Relaxed structures from a DFT study of CH3C(O)NCH2 adsorbed on Ru(10-15)

They can include metastable forms and reference structures, such as a clean host or a free molecule. Learned potentials proposed many of the starting structures, and made any amorphous part.

A slab (C3H5NORu80), relaxed in rev-vdW-DF2 with the first 40 atoms held:
90
Lattice="12.5651 0 0 -1.1695 10.7792 0 0 0 25" pbc="T T F"
Ru 6.883 0.747 6
Ru 6.591 3.442 6
Ru 6.299 6.136 6
Ru 6.006 8.831 6
Ru 0.308 0.034 6.134
Ru 0.016 2.728 6.134
Ru -0.276 5.423 6.134
Ru -0.569 8.118 6.134
Ru 4.544 1.856 6.803
Ru 4.252 4.551 6.803
Ru 3.96 7.246 6.803
Ru 3.667 9.941 6.803
Ru 10.535 1.143 6.937
Ru 10.242 3.838 6.937
Ru 9.95 6.533 6.937
Ru 9.657 9.227 6.937
Ru 2.498 0.271 7.607
Ru 2.205 2.966 7.607
Ru 1.913 5.661 7.607
Ru 1.621 8.355 7.607
Ru 8.196 2.252 7.741
Ru 7.903 4.947 7.741
Ru 7.611 7.642 7.741
Ru 7.318 10.337 7.741
Ru 0.159 1.381 8.411
Ru -0.134 4.075 8.411
Ru -0.426 6.77 8.411
Ru -0.718 9.465 8.411
Ru 6.149 0.667 8.544
Ru 5.857 3.362 8.544
Ru 5.564 6.057 8.544
Ru 5.272 8.752 8.544
Ru 10.385 2.49 9.214
Ru 10.092 5.185 9.214
Ru 9.8 7.88 9.214
Ru 9.508 10.574 9.214
Ru 3.81 1.777 9.348
Ru 3.518 4.471 9.348
Ru 3.225 7.166 9.348
Ru 2.933 9.861 9.348
Ru 8.347 0.91 10.008
Ru 8.057 3.599 10.009
Ru 7.764 6.295 10.008
Ru 7.47 8.991 10.006
Ru 1.772 0.198 10.108
Ru 1.468 2.885 10.128
Ru 1.188 5.576 10.113
Ru 0.89 8.274 10.112
Ru 6.004 2.017 10.794
Ru 5.709 4.707 10.795
Ru 5.418 7.405 10.795
Ru 5.127 10.098 10.792
Ru 11.962 1.294 10.948
Ru 11.396 6.671 10.94
Ru 11.1 9.408 10.927
Ru 11.682 4.002 10.961
Ru 3.936 0.432 11.644
Ru 3.632 3.121 11.646
Ru 3.35 5.809 11.647
Ru 3.053 8.511 11.642
Ru 9.64 2.406 11.736
Ru 9.341 5.109 11.722
Ru 9.056 7.793 11.701
Ru 8.759 10.487 11.728
Ru 1.571 1.521 12.342
Ru 1.279 4.232 12.34
Ru 1.013 6.897 12.324
Ru 0.732 9.654 12.315
Ru 7.552 0.819 12.469
Ru 7.26 3.515 12.471
Ru 6.965 6.21 12.468
Ru 6.673 8.903 12.469
Ru 11.438 8.063 13.042
Ru 11.906 2.632 13.102
Ru 5.325 1.942 13.23
Ru 5.038 4.635 13.232
Ru 11.555 5.397 13.165
Ru 4.743 7.332 13.228
Ru 4.451 10.027 13.229
Ru 11.01 10.667 13.178
N 10.652 8.072 14.814
O 10.701 5.813 15.024
C 10.358 9.471 14.959
H 9.282 9.683 15.056
C 10.324 6.963 15.467
H 10.964 9.944 15.75
H 8.431 6.839 16.416
C 9.482 7.007 16.704
H 9.552 7.981 17.205
H 9.778 6.202 17.387

A slab (C3H5NORu80), relaxed in rev-vdW-DF2 with the first 40 atoms held:
90
Lattice="12.5651 0 0 -1.1695 10.7792 0 0 0 25" pbc="T T F"
Ru 6.883 0.747 6
Ru 6.591 3.442 6
Ru 6.299 6.136 6
Ru 6.006 8.831 6
Ru 0.308 0.034 6.134
Ru 0.016 2.728 6.134
Ru -0.276 5.423 6.134
Ru -0.569 8.118 6.134
Ru 4.544 1.856 6.803
Ru 4.252 4.551 6.803
Ru 3.96 7.246 6.803
Ru 3.667 9.941 6.803
Ru 10.535 1.143 6.937
Ru 10.242 3.838 6.937
Ru 9.95 6.533 6.937
Ru 9.657 9.227 6.937
Ru 2.498 0.271 7.607
Ru 2.205 2.966 7.607
Ru 1.913 5.661 7.607
Ru 1.621 8.355 7.607
Ru 8.196 2.252 7.741
Ru 7.903 4.947 7.741
Ru 7.611 7.642 7.741
Ru 7.318 10.337 7.741
Ru 0.159 1.381 8.411
Ru -0.134 4.075 8.411
Ru -0.426 6.77 8.411
Ru -0.718 9.465 8.411
Ru 6.149 0.667 8.544
Ru 5.857 3.362 8.544
Ru 5.564 6.057 8.544
Ru 5.272 8.752 8.544
Ru 10.385 2.49 9.214
Ru 10.092 5.185 9.214
Ru 9.8 7.88 9.214
Ru 9.508 10.574 9.214
Ru 3.81 1.777 9.348
Ru 3.518 4.471 9.348
Ru 3.225 7.166 9.348
Ru 2.933 9.861 9.348
Ru 8.349 0.909 10.009
Ru 8.055 3.598 10.008
Ru 7.764 6.294 10.005
Ru 7.471 8.991 10.009
Ru 1.772 0.197 10.113
Ru 1.467 2.885 10.128
Ru 1.189 5.575 10.108
Ru 0.889 8.277 10.112
Ru 6.002 2.018 10.795
Ru 5.711 4.71 10.794
Ru 5.419 7.407 10.794
Ru 5.125 10.099 10.793
Ru 11.668 3.996 10.949
Ru 11.398 6.665 10.927
Ru 11.101 9.402 10.939
Ru 11.976 1.291 10.961
Ru 3.933 0.433 11.646
Ru 3.632 3.121 11.645
Ru 3.352 5.811 11.643
Ru 3.053 8.511 11.643
Ru 9.639 2.413 11.735
Ru 9.342 5.11 11.729
Ru 9.055 7.803 11.701
Ru 8.757 10.488 11.722
Ru 1.572 1.528 12.341
Ru 1.276 4.238 12.342
Ru 1.031 6.895 12.315
Ru 0.715 9.647 12.324
Ru 7.551 0.82 12.47
Ru 7.26 3.518 12.47
Ru 6.965 6.212 12.469
Ru 6.673 8.906 12.469
Ru 11.439 8.051 13.042
Ru 11.903 2.676 13.103
Ru 5.326 1.943 13.232
Ru 5.035 4.635 13.231
Ru 11.58 5.416 13.176
Ru 4.745 7.333 13.229
Ru 4.45 10.027 13.229
Ru 10.981 10.68 13.166
N 10.674 7.873 14.814
C 10.685 6.443 14.958
O 10.238 10.09 15.027
H 9.679 6.007 15.055
C 10.115 8.886 15.468
H 11.377 6.11 15.75
H 8.238 8.585 16.409
C 9.299 8.66 16.702
H 9.584 7.73 17.209
H 9.403 9.514 17.382

A slab (C3H5NORu80), relaxed in rev-vdW-DF2 with the first 40 atoms held:
90
Lattice="12.5651 0 0 -1.1695 10.7792 0 0 0 25" pbc="T T F"
Ru 6.883 0.747 6
Ru 6.591 3.442 6
Ru 6.299 6.136 6
Ru 6.006 8.831 6
Ru 0.308 0.034 6.134
Ru 0.016 2.728 6.134
Ru -0.276 5.423 6.134
Ru -0.569 8.118 6.134
Ru 4.544 1.856 6.803
Ru 4.252 4.551 6.803
Ru 3.96 7.246 6.803
Ru 3.667 9.941 6.803
Ru 10.535 1.143 6.937
Ru 10.242 3.838 6.937
Ru 9.95 6.533 6.937
Ru 9.657 9.227 6.937
Ru 2.498 0.271 7.607
Ru 2.205 2.966 7.607
Ru 1.913 5.661 7.607
Ru 1.621 8.355 7.607
Ru 8.196 2.252 7.741
Ru 7.903 4.947 7.741
Ru 7.611 7.642 7.741
Ru 7.318 10.337 7.741
Ru 0.159 1.381 8.411
Ru -0.134 4.075 8.411
Ru -0.426 6.77 8.411
Ru -0.718 9.465 8.411
Ru 6.149 0.667 8.544
Ru 5.857 3.362 8.544
Ru 5.564 6.057 8.544
Ru 5.272 8.752 8.544
Ru 10.385 2.49 9.214
Ru 10.092 5.185 9.214
Ru 9.8 7.88 9.214
Ru 9.508 10.574 9.214
Ru 3.81 1.777 9.348
Ru 3.518 4.471 9.348
Ru 3.225 7.166 9.348
Ru 2.933 9.861 9.348
Ru 8.35 0.907 10.01
Ru 8.05 3.599 10.013
Ru 7.757 6.297 10.018
Ru 7.466 8.992 10.014
Ru 1.769 0.191 10.113
Ru 1.468 2.886 10.109
Ru 1.185 5.581 10.112
Ru 0.894 8.277 10.116
Ru 5.993 2.017 10.789
Ru 5.717 4.713 10.764
Ru 5.415 7.408 10.785
Ru 5.125 10.098 10.79
Ru 11.967 1.297 10.934
Ru 11.677 3.992 10.933
Ru 11.38 6.689 10.936
Ru 11.091 9.384 10.935
Ru 3.626 3.103 11.618
Ru 3.357 5.828 11.643
Ru 3.928 0.434 11.66
Ru 9.625 2.41 11.744
Ru 9.322 5.103 11.748
Ru 9.037 7.796 11.745
Ru 3.061 8.497 11.656
Ru 8.749 10.491 11.745
Ru 1.574 1.531 12.324
Ru 1.286 4.232 12.318
Ru 0.992 6.919 12.324
Ru 0.7 9.619 12.326
Ru 7.541 0.831 12.468
Ru 7.269 3.515 12.463
Ru 6.961 6.223 12.467
Ru 6.657 8.9 12.475
Ru 11.889 2.654 13.078
Ru 11.595 5.346 13.079
Ru 11.305 8.043 13.079
Ru 11.007 10.738 13.078
Ru 4.442 10.052 13.217
Ru 5.321 1.913 13.271
Ru 4.987 4.59 13.255
Ru 4.705 7.348 13.306
C 4.864 3.458 15.217
N 4.878 4.862 15.174
O 4.531 7.076 15.358
H 3.906 2.998 15.494
H 5.754 2.996 15.669
C 4.584 5.916 15.911
C 4.308 5.804 17.378
H 3.275 6.125 17.577
H 4.447 4.778 17.738
H 4.975 6.483 17.928

A slab (C3H5NORu80), relaxed in rev-vdW-DF2 with the first 40 atoms held:
90
Lattice="12.5651 0 0 -1.1695 10.7792 0 0 0 25" pbc="T T F"
Ru 6.883 0.747 6
Ru 6.591 3.442 6
Ru 6.299 6.136 6
Ru 6.006 8.831 6
Ru 0.308 0.034 6.134
Ru 0.016 2.728 6.134
Ru -0.276 5.423 6.134
Ru -0.569 8.118 6.134
Ru 4.544 1.856 6.803
Ru 4.252 4.551 6.803
Ru 3.96 7.246 6.803
Ru 3.667 9.941 6.803
Ru 10.535 1.143 6.937
Ru 10.242 3.838 6.937
Ru 9.95 6.533 6.937
Ru 9.657 9.227 6.937
Ru 2.498 0.271 7.607
Ru 2.205 2.966 7.607
Ru 1.913 5.661 7.607
Ru 1.621 8.355 7.607
Ru 8.196 2.252 7.741
Ru 7.903 4.947 7.741
Ru 7.611 7.642 7.741
Ru 7.318 10.337 7.741
Ru 0.159 1.381 8.411
Ru -0.134 4.075 8.411
Ru -0.426 6.77 8.411
Ru -0.718 9.465 8.411
Ru 6.149 0.667 8.544
Ru 5.857 3.362 8.544
Ru 5.564 6.057 8.544
Ru 5.272 8.752 8.544
Ru 10.385 2.49 9.214
Ru 10.092 5.185 9.214
Ru 9.8 7.88 9.214
Ru 9.508 10.574 9.214
Ru 3.81 1.777 9.348
Ru 3.518 4.471 9.348
Ru 3.225 7.166 9.348
Ru 2.933 9.861 9.348
Ru 8.348 0.907 10.006
Ru 8.055 3.604 10.008
Ru 7.764 6.293 10.009
Ru 7.472 8.99 10.008
Ru 1.767 0.189 10.112
Ru 1.48 2.893 10.108
Ru 1.175 5.58 10.128
Ru 0.896 8.271 10.113
Ru 6.004 2.013 10.792
Ru 5.712 4.712 10.794
Ru 5.416 7.402 10.795
Ru 5.126 10.1 10.795
Ru 11.978 1.324 10.927
Ru 11.67 3.989 10.948
Ru 11.104 9.366 10.94
Ru 11.389 6.697 10.961
Ru 3.93 0.427 11.642
Ru 3.643 3.127 11.644
Ru 3.34 5.816 11.646
Ru 3.058 8.504 11.646
Ru 9.636 2.403 11.728
Ru 9.347 5.101 11.736
Ru 9.049 7.804 11.722
Ru 8.764 10.489 11.701
Ru 1.609 1.569 12.315
Ru 1.278 4.216 12.342
Ru 0.986 6.927 12.34
Ru 0.721 9.592 12.324
Ru 7.55 0.819 12.469
Ru 7.26 3.513 12.469
Ru 6.967 6.21 12.471
Ru 6.673 8.905 12.468
Ru 11.146 10.758 13.042
Ru 11.614 5.326 13.102
Ru 5.328 1.942 13.229
Ru 11.887 2.583 13.178
Ru 5.033 4.637 13.23
Ru 4.745 7.33 13.232
Ru 11.263 8.092 13.165
Ru 4.45 10.027 13.228
N 10.362 10.767 14.814
C 11.236 1.387 14.959
O 10.403 8.508 15.022
H 10.16 1.597 15.058
C 10.026 9.658 15.464
H 11.843 1.861 15.749
H 8.118 9.617 16.391
C 9.174 9.706 16.694
H 9.298 10.654 17.232
H 9.413 8.86 17.348

A slab (C3H5NORu80), relaxed in rev-vdW-DF2 with the first 40 atoms held:
90
Lattice="12.5651 0 0 -1.1695 10.7792 0 0 0 25" pbc="T T F"
Ru 6.883 0.747 6
Ru 6.591 3.442 6
Ru 6.299 6.136 6
Ru 6.006 8.831 6
Ru 0.308 0.034 6.134
Ru 0.016 2.728 6.134
Ru -0.276 5.423 6.134
Ru -0.569 8.118 6.134
Ru 4.544 1.856 6.803
Ru 4.252 4.551 6.803
Ru 3.96 7.246 6.803
Ru 3.667 9.941 6.803
Ru 10.535 1.143 6.937
Ru 10.242 3.838 6.937
Ru 9.95 6.533 6.937
Ru 9.657 9.227 6.937
Ru 2.498 0.271 7.607
Ru 2.205 2.966 7.607
Ru 1.913 5.661 7.607
Ru 1.621 8.355 7.607
Ru 8.196 2.252 7.741
Ru 7.903 4.947 7.741
Ru 7.611 7.642 7.741
Ru 7.318 10.337 7.741
Ru 0.159 1.381 8.411
Ru -0.134 4.075 8.411
Ru -0.426 6.77 8.411
Ru -0.718 9.465 8.411
Ru 6.149 0.667 8.544
Ru 5.857 3.362 8.544
Ru 5.564 6.057 8.544
Ru 5.272 8.752 8.544
Ru 10.385 2.49 9.214
Ru 10.092 5.185 9.214
Ru 9.8 7.88 9.214
Ru 9.508 10.574 9.214
Ru 3.81 1.777 9.348
Ru 3.518 4.471 9.348
Ru 3.225 7.166 9.348
Ru 2.933 9.861 9.348
Ru 8.347 0.901 9.997
Ru 8.061 3.605 10.014
Ru 7.762 6.295 10.015
Ru 7.47 8.992 10.006
Ru 1.765 0.192 10.113
Ru 1.478 2.887 10.117
Ru 1.184 5.583 10.112
Ru 0.892 8.277 10.114
Ru 6.003 2.006 10.773
Ru 5.709 4.721 10.791
Ru 5.419 7.401 10.795
Ru 5.121 10.1 10.79
Ru 11.968 1.301 10.934
Ru 11.676 3.995 10.935
Ru 11.382 6.687 10.934
Ru 11.093 9.383 10.931
Ru 3.908 0.414 11.641
Ru 3.628 3.126 11.637
Ru 9.644 2.408 11.72
Ru 9.336 5.104 11.743
Ru 3.336 5.82 11.651
Ru 9.038 7.798 11.748
Ru 3.05 8.509 11.665
Ru 8.752 10.492 11.744
Ru 1.574 1.532 12.323
Ru 1.288 4.228 12.322
Ru 0.994 6.928 12.322
Ru 0.699 9.618 12.326
Ru 7.591 0.82 12.506
Ru 7.245 3.511 12.484
Ru 6.977 6.235 12.465
Ru 6.673 8.908 12.467
Ru 11.894 2.656 13.082
Ru 11.596 5.347 13.082
Ru 11.293 8.042 13.08
Ru 11.003 10.737 13.079
Ru 5.29 1.953 13.197
Ru 4.733 7.354 13.224
Ru 4.423 9.997 13.229
Ru 4.984 4.661 13.264
N 6.867 2.653 14.467
C 7.769 1.51 14.552
H 8.813 1.801 14.754
O 5.753 4.482 15.239
H 7.42 0.758 15.28
C 6.601 3.559 15.445
H 8.4 3.62 16.583
C 7.32 3.483 16.753
H 7.189 2.488 17.204
H 6.952 4.26 17.43
